Relaxed point defects in MgSiAl6As8 (P-42m)

Each is one defect in a periodic cell, named by the atoms that it adds and removes. Nearby atoms may have rearranged, and its site needn't be the most stable one. Unless it was free, the lattice is the bulk crystal's, which may come from another functional.

One Mg vacancy (Al72As96Mg11Si12, charge -1, atomic moments summing to 0.5 μB), loosely relaxed in r2SCAN:
191
Lattice="11.446 0 0 0 11.446 0 0 0 33.7053" pbc="T T T"
Mg 5.722 0.001 0.038
Si 2.862 2.861 0.045
Mg 0.002 5.721 0.038
Si 8.585 8.584 0.021
Mg 0.005 0.005 0.052
Si 8.585 2.861 0.07
Mg 5.719 5.718 0.052
Si 2.862 8.584 0.07
As 1.531 1.53 1.449
As 4.193 4.193 1.449
As 7.257 7.257 1.43
As 9.913 9.912 1.429
As 7.221 1.533 1.467
As 9.949 4.19 1.467
As 1.533 7.22 1.467
As 4.19 9.948 1.467
Al 8.581 0.002 2.82
Al 8.589 5.721 2.82
Al 0.003 8.581 2.82
Al 5.721 8.588 2.82
Al 2.876 0.06 2.909
Al 5.663 2.848 2.909
Al 0.06 2.875 2.909
Al 2.848 5.663 2.909
As 10.119 1.313 4.193
As 7.051 4.41 4.193
As 10.143 7.027 4.189
As 4.411 7.05 4.193
As 1.313 10.119 4.193
As 7.027 10.142 4.19
As 4.283 1.441 4.412
As 1.441 4.282 4.413
Mg 8.585 2.862 5.546
Mg 2.862 8.585 5.545
Mg 8.585 8.585 5.533
Si 0.017 0.017 5.633
Si 5.703 0.02 5.635
Si 0.021 5.703 5.635
Si 5.707 5.706 5.634
As 1.472 1.471 6.793
As 4.252 4.252 6.793
As 7.095 1.359 7
As 10.075 4.364 7
As 1.36 7.094 7
As 7.084 7.083 6.988
As 4.364 10.075 7
As 10.086 10.086 6.987
Al 2.843 0.057 8.305
Al 0.057 2.842 8.304
Al 5.667 2.881 8.305
Al 2.882 5.666 8.305
Al 8.58 5.727 8.382
Al 5.727 8.58 8.382
Al 11.443 8.59 8.382
Al 8.59 11.443 8.382
As 4.258 1.466 9.767
As 10.02 1.46 9.754
As 1.466 4.258 9.767
As 7.15 4.264 9.754
As 4.264 7.149 9.754
As 9.986 7.184 9.792
As 1.46 10.02 9.754
As 7.185 9.985 9.792
Al 0.004 0.004 11.149
Al 5.716 0.008 11.136
Al 0.008 5.716 11.136
Al 5.719 5.719 11.149
Al 2.862 2.862 11.206
Al 8.585 2.862 11.172
Al 2.862 8.585 11.172
Al 8.585 8.585 11.224
As 1.423 1.423 12.6
As 7.152 1.424 12.579
As 4.301 4.3 12.601
As 10.018 4.299 12.58
As 7.141 7.141 12.599
As 1.424 7.152 12.579
As 4.299 10.018 12.579
As 10.029 10.028 12.599
Al 8.584 0.005 13.997
Al 5.731 2.861 13.995
Al 11.44 2.862 13.995
Al 2.862 5.73 13.995
Al 8.586 5.719 13.997
Al 0.005 8.583 13.997
Al 5.719 8.586 13.997
Al 2.862 11.439 13.995
As 4.294 1.429 15.411
As 10.012 1.434 15.42
As 1.429 4.294 15.411
As 7.158 4.289 15.42
As 4.29 7.158 15.42
As 10.016 7.154 15.414
As 1.434 10.011 15.42
As 7.154 10.015 15.414
Al 0 0 16.827
Al 5.723 0 16.828
Al 2.862 2.862 16.818
Al 8.585 2.862 16.831
Al 0.001 5.723 16.828
Al 5.723 5.723 16.827
Al 2.862 8.585 16.831
Al 8.585 8.585 16.822
As 1.434 1.434 18.241
As 7.155 1.432 18.245
As 4.289 4.289 18.241
As 10.014 4.292 18.246
As 1.432 7.155 18.246
As 7.157 7.156 18.242
As 4.292 10.014 18.246
As 10.013 10.013 18.243
Al 2.862 0.001 19.655
Al 8.585 -0.001 19.656
Al 0.001 2.862 19.656
Al 5.722 2.862 19.656
Al 2.862 5.722 19.656
Al 8.584 5.724 19.656
Al 0 8.585 19.656
Al 5.724 8.584 19.656
As 4.303 1.42 21.07
As 10.027 1.419 21.07
As 1.42 4.303 21.07
As 7.143 4.303 21.071
As 4.304 7.143 21.071
As 10.026 7.143 21.07
As 1.42 10.027 21.071
As 7.143 10.026 21.071
Al 0 0 22.518
Al 5.724 0 22.517
Al 2.862 2.861 22.452
Al 8.585 2.861 22.453
Al 0 5.723 22.517
Al 5.723 5.723 22.518
Al 2.861 8.585 22.453
Al 8.585 8.584 22.453
As 1.46 1.459 23.896
As 7.181 1.459 23.897
As 4.264 4.264 23.896
As 9.988 4.263 23.897
As 1.459 7.181 23.897
As 7.182 7.182 23.897
As 4.264 9.988 23.897
As 9.987 9.986 23.897
Al 2.862 0.001 25.315
Al 8.584 0 25.314
Al 0.002 2.861 25.315
Al 5.722 2.862 25.315
Al 2.862 5.721 25.315
Al 8.585 5.723 25.314
Al 0 8.584 25.314
Al 5.723 8.585 25.314
As 4.355 1.369 26.721
As 10.081 1.365 26.716
As 1.369 4.354 26.721
As 7.089 4.358 26.716
As 4.358 7.088 26.716
As 10.081 7.088 26.719
As 1.365 10.081 26.716
As 7.089 10.081 26.719
Si 0 0 28.1
Si 5.722 0.001 28.1
Si 0.002 5.722 28.1
Si 5.723 5.723 28.099
Mg 2.862 2.861 28.197
Mg 8.585 2.861 28.18
Mg 2.862 8.585 28.18
Mg 8.585 8.584 28.185
As 1.318 1.318 29.549
As 7.046 1.324 29.539
As 4.405 4.405 29.549
As 10.123 4.399 29.539
As 1.324 7.046 29.539
As 7.044 7.044 29.542
As 4.399 10.123 29.539
As 10.125 10.125 29.542
Al 8.586 0.004 30.94
Al 5.73 2.862 30.947
Al 11.44 2.861 30.947
Al 2.863 5.73 30.947
Al 8.584 5.719 30.94
Al 0.004 8.585 30.94
Al 5.719 8.583 30.94
Al 2.861 11.439 30.947
As 4.194 1.53 32.321
As 9.911 1.526 32.339
As 1.53 4.193 32.321
As 7.259 4.196 32.339
As 9.922 7.248 32.316
As 4.197 7.258 32.339
As 1.526 9.911 32.339
As 7.248 9.921 32.317

One Al vacancy (Al71As96Mg12Si12, charge -3), relaxed in r2SCAN:
191
Lattice="11.446 0 0 0 11.446 0 0 0 33.7053" pbc="T T T"
Mg 5.717 -0.001 0.021
Mg 5.727 5.725 0.021
Si 2.84 8.592 0.04
Si 8.605 8.578 0.041
Si 2.853 2.778 0.098
Si 8.592 2.946 0.098
Mg 0.058 0.125 0.152
Mg 11.386 5.599 0.152
As 7.242 1.512 1.415
As 4.202 4.212 1.415
As 1.528 7.224 1.418
As 7.259 7.246 1.424
As 4.185 9.925 1.424
As 9.917 9.946 1.418
As 1.439 1.72 1.58
As 10.006 4.005 1.58
Al 2.786 0.067 2.728
Al 8.658 5.657 2.728
Al 5.722 2.862 2.801
Al -0.001 8.585 2.803
Al 5.722 8.586 2.796
Al 8.638 0.058 2.876
Al 2.806 5.666 2.876
As 10.31 1.372 4.02
As 1.134 4.352 4.019
As 4.367 1.329 4.179
As 7.077 4.396 4.179
As 4.411 7.036 4.175
As 10.112 7.053 4.183
As 1.333 10.117 4.183
As 7.034 10.135 4.175
Mg 8.719 2.797 5.39
Mg 2.725 2.928 5.39
Si 0.095 5.73 5.541
Mg 2.869 8.581 5.517
Mg 8.576 8.589 5.517
Si 11.349 11.441 5.541
Si 5.719 0.026 5.59
Si 5.725 5.698 5.59
As 1.337 1.349 6.932
As 7.124 1.395 6.946
As 4.32 4.328 6.946
As 10.108 4.376 6.932
As 1.368 7.124 7.018
As 7.083 7.075 6.984
As 10.076 10.047 7.018
As 4.361 10.096 6.984
Al 2.837 0.023 8.334
Al 8.583 -0.001 8.347
Al -0.001 2.862 8.316
Al 5.722 2.862 8.325
Al 2.861 5.725 8.346
Al 8.608 5.702 8.335
Al -0.001 8.585 8.399
Al 5.722 8.585 8.357
As 4.264 1.462 9.774
As 9.987 1.467 9.777
As 1.457 4.257 9.777
As 7.181 4.263 9.774
As 4.264 7.181 9.79
As 9.979 7.164 9.802
As 1.465 10.007 9.802
As 7.18 9.989 9.79
Al 5.716 0.002 11.137
Al 11.443 0.014 11.142
Al 0.001 5.71 11.142
Al 5.728 5.722 11.138
Al 2.864 2.865 11.202
Al 8.58 2.86 11.202
Al 2.859 8.587 11.212
Al 8.586 8.584 11.212
As 1.423 1.426 12.609
As 7.139 1.419 12.606
As 4.305 4.305 12.606
As 10.022 4.298 12.609
As 1.417 7.14 12.607
As 7.142 7.143 12.609
As 4.303 10.027 12.609
As 10.028 10.031 12.607
Al 2.859 0.001 14.005
Al 8.583 0.001 14.003
Al -0.001 2.862 14.005
Al 5.722 2.862 14.004
Al 2.862 5.723 14.003
Al 8.585 5.723 14.005
Al -0.001 8.585 14.003
Al 5.722 8.585 14.006
As 4.29 1.432 15.431
As 10.014 1.431 15.431
As 1.431 4.292 15.431
As 7.155 4.291 15.431
As 4.291 7.155 15.432
As 10.014 7.155 15.431
As 1.431 10.014 15.431
As 7.154 10.015 15.432
Al 5.722 0.001 16.838
Al 11.445 0 16.838
Al 2.861 2.862 16.836
Al 8.585 2.861 16.836
Al 0.001 5.724 16.838
Al 5.723 5.723 16.838
Al 2.861 8.585 16.836
Al 8.584 8.585 16.836
As 1.432 1.433 18.255
As 7.156 1.433 18.256
As 4.289 4.291 18.256
As 10.013 4.29 18.255
As 1.432 7.157 18.256
As 7.156 7.156 18.255
As 4.29 10.013 18.255
As 10.013 10.013 18.256
Al 2.861 0 19.669
Al 8.585 0 19.67
Al 0 2.862 19.669
Al 5.723 2.862 19.669
Al 2.861 5.723 19.67
Al 8.584 5.723 19.669
Al 0 8.585 19.67
Al 5.723 8.585 19.669
As 4.302 1.421 21.08
As 10.026 1.421 21.081
As 1.42 4.302 21.081
As 7.143 4.302 21.08
As 4.302 7.144 21.08
As 10.025 7.143 21.08
As 1.42 10.026 21.08
As 7.143 10.026 21.08
Al 0 0.001 22.534
Al 5.723 0.001 22.533
Al 2.861 2.861 22.471
Al 8.584 2.862 22.471
Al 0 5.723 22.534
Al 5.722 5.723 22.533
Al 2.86 8.585 22.471
Al 8.585 8.585 22.471
As 1.456 1.459 23.905
As 7.18 1.458 23.905
As 4.266 4.265 23.905
As 9.989 4.265 23.905
As 1.457 7.18 23.905
As 7.181 7.179 23.904
As 4.264 9.99 23.904
As 9.988 9.989 23.905
Al 2.86 0.001 25.334
Al 8.585 0.002 25.334
Al 0 2.862 25.337
Al 5.723 2.862 25.335
Al 2.86 5.722 25.334
Al 8.585 5.723 25.334
Al -0.001 8.585 25.334
Al 5.723 8.585 25.329
As 4.357 1.365 26.723
As 10.085 1.361 26.724
As 1.36 4.363 26.724
As 7.088 4.359 26.723
As 4.359 7.089 26.717
As 10.082 7.088 26.724
As 1.364 10.081 26.724
As 7.086 10.081 26.717
Si 5.725 0 28.119
Si 5.72 5.725 28.119
Si 11.444 5.726 28.131
Si 0.001 11.443 28.131
Mg 2.852 2.859 28.201
Mg 8.593 2.865 28.2
Mg 2.86 8.58 28.199
Mg 8.585 8.59 28.199
As 1.319 1.329 29.546
As 7.062 1.318 29.526
As 4.382 4.406 29.526
As 10.125 4.395 29.546
As 1.325 7.053 29.549
As 7.05 7.05 29.534
As 4.395 10.12 29.534
As 10.119 10.117 29.549
Al 5.722 2.862 30.917
Al 5.722 8.585 30.945
Al 2.862 0.004 30.957
Al 8.603 0.019 30.969
Al -0.001 2.862 30.989
Al 2.842 5.705 30.969
Al 8.582 5.72 30.958
Al -0.001 8.585 30.979
As 4.208 1.54 32.284
As 7.237 4.184 32.284
As 9.941 7.217 32.343
As 4.177 7.265 32.309
As 7.268 9.905 32.309
As 1.504 9.953 32.344
As 9.895 1.556 32.353
As 1.55 4.168 32.353

One Al vacancy (Al71As96Mg12Si12, charge -2, atomic moments summing to 0.5 μB), relaxed in r2SCAN:
191
Lattice="11.446 0 0 0 11.446 0 0 0 33.7053" pbc="T T T"
Mg 5.732 5.727 0.007
Si 2.843 8.592 0.027
Si 8.602 8.58 0.027
Mg 5.714 11.444 0.008
Mg 0.076 0.138 0.147
Si 2.839 2.776 0.07
Si 8.607 2.948 0.073
Mg 11.367 5.587 0.143
As 7.244 1.53 1.397
As 4.204 4.193 1.395
As 1.507 7.231 1.399
As 7.258 7.25 1.42
As 4.186 9.922 1.42
As 9.935 9.942 1.402
As 1.445 1.75 1.611
As 10 3.981 1.609
Al 2.801 0.069 2.714
Al 8.642 5.656 2.713
Al 8.63 0.051 2.804
Al 5.724 2.862 2.798
Al 2.819 5.678 2.796
Al -0.001 8.586 2.803
Al 5.722 8.586 2.789
As 10.216 1.386 4.105
As 1.241 4.343 4.111
As 4.391 1.307 4.165
As 7.055 4.415 4.166
As 4.386 7.039 4.17
As 10.114 7.033 4.166
As 1.329 10.139 4.168
As 7.059 10.131 4.17
Mg 2.801 2.86 5.456
Mg 8.646 2.855 5.451
Mg 2.856 8.597 5.512
Mg 8.587 8.573 5.513
Si 5.734 0.015 5.592
Si 11.392 0.005 5.569
Si 0.045 5.719 5.57
Si 5.712 5.707 5.591
As 1.349 1.35 6.964
As 7.114 1.382 6.963
As 4.33 4.341 6.964
As 10.091 4.37 6.964
As 1.369 7.11 6.994
As 7.078 7.08 6.977
As 4.366 10.09 6.977
As 10.074 10.058 6.996
Al 5.722 2.861 8.347
Al 11.445 2.861 8.345
Al 2.852 0.009 8.354
Al 8.59 0.001 8.36
Al 2.854 5.723 8.361
Al 8.591 5.714 8.354
Al 5.722 8.585 8.366
Al 11.444 8.584 8.386
As 4.264 1.46 9.782
As 9.988 1.464 9.787
As 1.455 4.259 9.787
As 7.18 4.263 9.781
As 4.261 7.181 9.789
As 9.978 7.174 9.797
As 1.465 9.994 9.796
As 7.183 9.989 9.788
Al 5.72 0.002 11.149
Al 5.724 5.722 11.149
Al 0 0.005 11.151
Al 2.863 2.863 11.215
Al 8.581 2.861 11.215
Al 11.444 5.718 11.152
Al 2.859 8.584 11.222
Al 8.585 8.586 11.221
As 1.421 1.422 12.609
As 7.14 1.419 12.608
As 4.305 4.304 12.608
As 10.023 4.301 12.609
As 1.417 7.141 12.61
As 7.141 7.142 12.609
As 4.303 10.028 12.609
As 10.027 10.029 12.61
Al 2.86 0.001 14.011
Al 8.583 0.001 14.011
Al -0.001 2.862 14.01
Al 5.723 2.862 14.012
Al 2.861 5.723 14.011
Al 8.584 5.723 14.011
Al -0.001 8.585 14.012
Al 5.722 8.585 14.011
As 4.29 1.433 15.432
As 10.014 1.432 15.431
As 1.431 4.291 15.431
As 7.154 4.292 15.432
As 4.291 7.155 15.431
As 10.013 7.155 15.432
As 1.431 10.014 15.432
As 7.154 10.014 15.431
Al -0.001 0 16.841
Al 5.722 0.001 16.84
Al 2.86 2.862 16.839
Al 8.584 2.862 16.839
Al 0 5.723 16.841
Al 5.723 5.724 16.841
Al 2.861 8.585 16.839
Al 8.584 8.585 16.839
As 1.432 1.433 18.256
As 7.156 1.433 18.255
As 4.289 4.291 18.255
As 10.013 4.29 18.255
As 1.432 7.156 18.255
As 7.156 7.157 18.256
As 4.29 10.014 18.255
As 10.012 10.013 18.256
Al 2.861 0 19.669
Al 8.585 0.001 19.67
Al -0.001 2.862 19.67
Al 5.723 2.862 19.669
Al 2.86 5.723 19.67
Al 8.584 5.723 19.669
Al 0 8.585 19.67
Al 5.722 8.585 19.67
As 4.302 1.421 21.079
As 10.026 1.421 21.081
As 1.42 4.302 21.08
As 7.143 4.303 21.08
As 4.301 7.144 21.08
As 10.025 7.143 21.08
As 1.42 10.026 21.08
As 7.143 10.025 21.08
Al 0 0.001 22.531
Al 5.722 0.001 22.53
Al 2.861 2.861 22.469
Al 8.584 2.863 22.468
Al 5.722 5.723 22.53
Al 11.445 5.722 22.531
Al 2.861 8.585 22.468
Al 8.584 8.585 22.468
As 1.457 1.459 23.905
As 7.18 1.458 23.903
As 4.265 4.265 23.903
As 9.988 4.265 23.905
As 1.457 7.18 23.903
As 7.181 7.18 23.903
As 4.265 9.99 23.903
As 9.988 9.99 23.903
Al 2.86 0 25.328
Al 8.584 0.002 25.327
Al -0.001 2.862 25.332
Al 5.723 2.862 25.328
Al 2.861 5.722 25.327
Al 8.585 5.723 25.328
Al -0.001 8.585 25.326
Al 5.722 8.585 25.325
As 4.358 1.364 26.72
As 10.083 1.36 26.722
As 1.362 4.364 26.722
As 7.087 4.36 26.72
As 4.359 7.087 26.716
As 10.083 7.089 26.72
As 1.363 10.081 26.72
As 7.086 10.082 26.716
Si 5.725 0 28.112
Si 5.72 5.724 28.112
Si 11.444 5.727 28.12
Si 0.001 11.443 28.12
Mg 2.854 2.859 28.19
Mg 8.591 2.865 28.19
Mg 2.859 8.58 28.189
Mg 8.586 8.59 28.189
As 1.32 1.327 29.541
As 7.063 1.319 29.527
As 4.383 4.405 29.527
As 10.125 4.397 29.541
As 1.324 7.055 29.546
As 7.05 7.051 29.531
As 4.396 10.118 29.531
As 10.121 10.116 29.546
Al 2.862 0.001 30.944
Al 5.723 2.862 30.91
Al 8.583 5.722 30.944
Al 5.723 8.585 30.935
Al 8.607 0.017 30.957
Al -0.001 2.862 30.969
Al 2.839 5.707 30.956
Al -0.001 8.586 30.971
As 4.204 1.538 32.282
As 9.906 1.552 32.349
As 1.539 4.172 32.348
As 7.242 4.185 32.284
As 9.939 7.217 32.343
As 4.176 7.261 32.306
As 7.269 9.91 32.306
As 1.504 9.956 32.344

One Si vacancy (Al72As96Mg12Si11, charge -4), loosely relaxed in r2SCAN:
191
Lattice="11.446 0 0 0 11.446 0 0 0 33.7053" pbc="T T T"
Si 2.855 2.857 0.046
Si 8.567 2.878 0.025
Mg 5.722 5.723 0.024
Si 2.877 8.568 0.025
Si 8.589 8.59 0.045
Mg 11.445 0 0.114
As 1.544 1.545 1.449
As 7.217 1.533 1.38
As 4.205 4.207 1.421
As 9.913 4.227 1.381
As 1.531 7.219 1.381
As 7.239 7.24 1.421
As 4.227 9.914 1.381
As 9.899 9.901 1.45
Al 5.714 2.849 2.84
Al 2.847 5.715 2.84
Al 8.597 5.731 2.84
Al 5.73 8.598 2.84
Al 8.638 0.122 2.859
Al 11.324 2.806 2.859
Al 0.12 8.641 2.859
Al 2.806 11.325 2.859
As 10.31 1.134 4.223
As 4.371 1.304 4.185
As 1.303 4.372 4.186
As 7.073 4.373 4.218
As 4.371 7.074 4.218
As 10.141 7.074 4.185
As 7.073 10.142 4.185
As 1.133 10.313 4.223
Mg 8.719 2.726 5.432
Mg 2.724 8.722 5.431
Si 5.722 0 5.627
Mg 2.764 2.766 5.636
Si -0.001 5.723 5.627
Si 5.722 5.723 5.621
Mg 8.679 8.681 5.636
As 1.252 1.252 6.971
As 7.124 1.35 6.995
As 4.348 4.349 6.983
As 10.095 4.321 6.995
As 1.349 7.125 6.995
As 7.096 7.098 6.983
As 4.32 10.097 6.995
As 10.193 10.194 6.972
Al 2.807 0.107 8.354
Al 0.107 2.808 8.353
Al 5.738 2.844 8.361
Al 2.843 5.739 8.361
Al 8.601 5.708 8.361
Al 5.706 8.602 8.361
Al 11.338 8.638 8.354
Al 8.637 11.339 8.354
As 4.295 1.46 9.827
As 9.982 1.464 9.795
As 1.459 4.295 9.827
As 7.183 4.263 9.799
As 4.262 7.183 9.8
As 9.986 7.151 9.827
As 1.463 9.983 9.795
As 7.15 9.987 9.827
Al -0.001 0 11.123
Al 5.723 5.723 11.147
Al 5.722 0 11.182
Al 8.596 2.849 11.215
Al 2.872 2.873 11.212
Al 0 5.723 11.182
Al 2.849 8.597 11.215
Al 8.573 8.573 11.211
As 1.423 1.423 12.614
As 7.149 1.424 12.64
As 4.308 4.308 12.631
As 10.021 4.296 12.64
As 7.138 7.138 12.631
As 1.424 7.15 12.64
As 4.296 10.022 12.64
As 10.023 10.023 12.614
Al 2.853 0.004 14.012
Al 0.003 2.853 14.012
Al 5.725 2.863 14.019
Al 2.863 5.725 14.018
Al 8.583 5.721 14.018
Al 5.721 8.583 14.018
Al 11.443 8.593 14.012
Al 8.593 11.443 14.012
As 4.287 1.433 15.447
As 1.433 4.287 15.447
As 10.013 7.159 15.447
As 7.159 10.013 15.447
As 10.018 1.428 15.451
As 7.155 4.29 15.454
As 4.291 7.155 15.454
As 1.428 10.018 15.451
Al 0 0 16.848
Al 5.723 0 16.837
Al 2.862 2.862 16.844
Al 8.587 2.859 16.842
Al 0 5.723 16.838
Al 5.723 5.723 16.845
Al 2.859 8.587 16.841
Al 8.585 8.585 16.843
As 1.433 1.433 18.267
As 7.155 1.431 18.263
As 4.291 4.291 18.266
As 10.015 4.291 18.263
As 1.431 7.155 18.263
As 7.155 7.156 18.266
As 4.291 10.015 18.263
As 10.013 10.013 18.267
Al 2.862 0 19.666
Al 8.584 0 19.666
Al 0 2.862 19.667
Al 5.723 2.861 19.665
Al 2.861 5.724 19.665
Al 8.585 5.723 19.665
Al 0 8.584 19.667
Al 5.722 8.585 19.665
As 4.304 1.42 21.077
As 10.026 1.42 21.077
As 1.42 4.304 21.077
As 7.143 4.303 21.077
As 4.303 7.143 21.077
As 10.026 7.142 21.077
As 1.42 10.026 21.078
As 7.142 10.026 21.077
Al 0 0 22.521
Al 5.723 0 22.519
Al 2.861 2.861 22.454
Al 8.584 2.861 22.455
Al 0 5.723 22.519
Al 5.723 5.723 22.52
Al 2.861 8.584 22.455
Al 8.585 8.584 22.454
As 1.459 1.459 23.891
As 7.18 1.458 23.889
As 4.264 4.264 23.89
As 9.988 4.265 23.889
As 1.458 7.18 23.889
As 7.182 7.182 23.89
As 4.265 9.988 23.889
As 9.986 9.987 23.891
Al 2.863 -0.001 25.308
Al 8.583 0.001 25.308
Al 5.722 2.86 25.308
Al 11.445 2.863 25.308
Al 2.86 5.722 25.308
Al 8.586 5.724 25.308
Al 0.001 8.583 25.308
Al 5.723 8.586 25.308
As 4.358 1.364 26.701
As 10.08 1.366 26.696
As 1.364 4.359 26.701
As 7.089 4.356 26.694
As 4.356 7.09 26.695
As 10.082 7.088 26.701
As 1.365 10.08 26.696
As 7.087 10.082 26.701
Si -0.001 0 28.088
Si 5.722 0 28.095
Si -0.001 5.723 28.094
Si 5.723 5.723 28.08
Mg 2.856 2.856 28.172
Mg 8.584 2.861 28.172
Mg 2.861 8.585 28.172
Mg 8.589 8.59 28.172
As 1.32 1.321 29.516
As 7.052 1.321 29.517
As 4.398 4.399 29.499
As 10.125 4.394 29.517
As 7.046 7.047 29.499
As 1.32 7.052 29.517
As 4.393 10.126 29.517
As 10.125 10.125 29.515
Al 2.851 0 30.94
Al 8.594 0 30.94
Al 5.718 2.863 30.916
Al 11.445 2.852 30.94
Al 2.862 5.719 30.916
Al 8.582 5.727 30.916
Al -0.001 8.594 30.94
Al 5.726 8.583 30.916
As 4.187 1.543 32.283
As 9.92 1.525 32.319
As 1.541 4.188 32.283
As 7.247 4.199 32.274
As 4.198 7.248 32.274
As 9.903 7.258 32.283
As 1.524 9.922 32.319
As 7.257 9.903 32.283
Mg 5.722 0 33.694
Mg -0.001 5.723 33.695

One Si vacancy (Al72As96Mg12Si11, charge -2), relaxed in r2SCAN:
191
Lattice="11.446 0 0 0 11.446 0 0 0 33.7053" pbc="T T T"
Si 8.585 2.862 0.019
Si 2.861 8.585 0.02
As 7.189 7.19 1.331
As 9.98 9.98 1.331
As 7.205 1.515 1.393
As 9.964 4.209 1.394
As 1.514 7.205 1.393
As 4.209 9.965 1.393
As 1.937 1.937 1.537
As 3.786 3.787 1.537
Al 8.586 0 2.737
Al 8.584 5.725 2.737
Al -0.001 8.586 2.737
Al 5.724 8.585 2.737
Al 2.916 0.07 2.828
Al 5.654 2.808 2.828
Al 0.07 2.916 2.828
Al 2.807 5.655 2.828
As 10.142 1.322 4.136
As 7.027 4.403 4.135
As 4.403 7.027 4.136
As 1.321 10.143 4.136
As 10.099 7.07 4.161
As 7.07 10.1 4.161
As 4.455 1.269 4.297
As 1.269 4.455 4.297
Mg 2.862 2.862 5.51
Mg 8.584 2.862 5.477
Mg 2.862 8.585 5.477
Mg 8.585 8.585 5.537
Si 0.005 0.005 5.589
Si 5.719 5.719 5.59
Si 11.391 5.78 5.657
Si 5.779 11.391 5.657
As 1.366 1.367 6.986
As 7.128 1.361 7.002
As 4.357 4.357 6.986
As 10.042 4.363 7.002
As 1.361 7.129 7.002
As 7.082 7.083 6.988
As 4.362 10.042 7.002
As 10.087 10.088 6.988
Al 8.606 0.002 8.399
Al 5.73 2.859 8.373
Al 11.44 2.866 8.374
Al 2.858 5.73 8.373
Al 8.563 5.722 8.399
Al 0.002 8.607 8.399
Al 5.722 8.564 8.399
Al 2.865 11.44 8.373
As 4.265 1.459 9.792
As 9.996 1.467 9.815
As 1.459 4.266 9.792
As 7.174 4.257 9.815
As 4.256 7.174 9.815
As 9.981 7.188 9.801
As 1.467 9.996 9.814
As 7.188 9.982 9.802
Al 0.007 0.007 11.182
Al 5.725 -0.001 11.166
Al 2.862 2.862 11.23
Al 8.585 2.862 11.247
Al 5.716 5.717 11.182
Al 11.445 5.725 11.166
Al 2.862 8.585 11.247
Al 8.585 8.585 11.245
As 1.426 1.426 12.625
As 7.14 1.417 12.622
As 4.298 4.298 12.625
As 10.029 4.307 12.622
As 1.416 7.141 12.622
As 7.141 7.141 12.623
As 4.307 10.029 12.622
As 10.028 10.029 12.624
Al 2.865 0.002 14.032
Al 8.584 0 14.032
Al 0.002 2.865 14.032
Al 5.721 2.859 14.032
Al 2.858 5.721 14.032
Al 8.585 5.724 14.032
Al -0.001 8.585 14.032
Al 5.724 8.585 14.032
As 4.292 1.432 15.446
As 10.015 1.433 15.44
As 1.431 4.292 15.446
As 7.154 4.291 15.44
As 4.29 7.155 15.44
As 10.013 7.157 15.443
As 1.433 10.015 15.44
As 7.156 10.013 15.443
Al 0.001 0.001 16.855
Al 5.725 -0.001 16.858
Al 2.862 2.862 16.858
Al 8.585 2.862 16.853
Al 5.722 5.723 16.855
Al 11.445 5.725 16.858
Al 2.862 8.585 16.852
Al 8.585 8.585 16.858
As 1.432 1.433 18.263
As 7.157 1.433 18.26
As 4.291 4.291 18.263
As 10.012 4.291 18.26
As 1.433 7.158 18.26
As 7.155 7.155 18.262
As 4.29 10.012 18.26
As 10.015 10.015 18.262
Al 2.863 -0.001 19.68
Al 8.586 0.002 19.681
Al 5.725 2.861 19.68
Al 11.444 2.863 19.679
Al 2.86 5.725 19.679
Al 8.583 5.721 19.681
Al 0.002 8.586 19.681
Al 5.721 8.584 19.68
As 4.303 1.421 21.079
As 10.026 1.423 21.083
As 1.42 4.303 21.079
As 7.143 4.301 21.083
As 4.3 7.144 21.083
As 10.027 7.142 21.078
As 1.423 10.026 21.083
As 7.142 10.027 21.078
Al 0.005 0.006 22.536
Al 5.722 0.001 22.536
Al 2.861 2.862 22.471
Al 8.584 2.862 22.478
Al 0.001 5.723 22.536
Al 5.717 5.718 22.536
Al 2.861 8.585 22.478
Al 8.584 8.585 22.465
As 1.462 1.463 23.903
As 7.175 1.459 23.903
As 4.261 4.26 23.903
As 9.994 4.265 23.903
As 1.458 7.175 23.903
As 7.179 7.179 23.888
As 4.264 9.995 23.903
As 9.99 9.991 23.887
Al 2.869 0.013 25.338
Al 0.012 2.87 25.338
Al 5.711 2.854 25.339
Al 2.854 5.711 25.338
Al 8.579 5.725 25.317
Al 5.725 8.579 25.317
Al 11.444 8.591 25.317
Al 8.59 11.445 25.317
As 10.096 1.353 26.697
As 1.363 4.361 26.75
As 7.073 4.371 26.697
As 4.371 7.074 26.696
As 10.069 7.101 26.697
As 1.352 10.096 26.697
As 7.1 10.069 26.697
As 4.36 1.363 26.75
Si 0.019 0.019 28.119
Mg 8.584 2.862 28.127
Si 5.704 5.705 28.119
Si 11.418 5.751 28.111
Mg 2.862 8.585 28.127
Si 5.751 11.42 28.111
Mg 8.584 8.585 28.194
Mg 2.861 2.862 28.264
As 7.098 1.319 29.488
As 10.071 4.405 29.488
As 7.043 7.043 29.528
As 1.318 7.099 29.487
As 4.405 10.071 29.488
As 10.126 10.127 29.528
As 1.311 1.312 29.576
As 4.411 4.412 29.576
Al 8.61 0.014 30.935
Al 3.01 0.062 30.938
Al 5.662 2.713 30.938
Al 0.061 3.011 30.938
Al 2.713 5.663 30.938
Al 8.559 5.71 30.936
Al 0.014 8.611 30.935
Al 5.709 8.559 30.935
As 9.96 1.582 32.3
As 4.048 1.675 32.332
As 1.675 4.05 32.332
As 7.209 4.142 32.3
As 4.141 7.21 32.3
As 9.929 7.241 32.298
As 7.24 9.929 32.298
As 1.582 9.96 32.3
Mg 5.622 0.102 33.531
Mg 0.101 5.622 33.531
Mg 0.252 0.252 33.694
Mg 5.472 5.473 33.694
Si 8.585 8.585 33.67
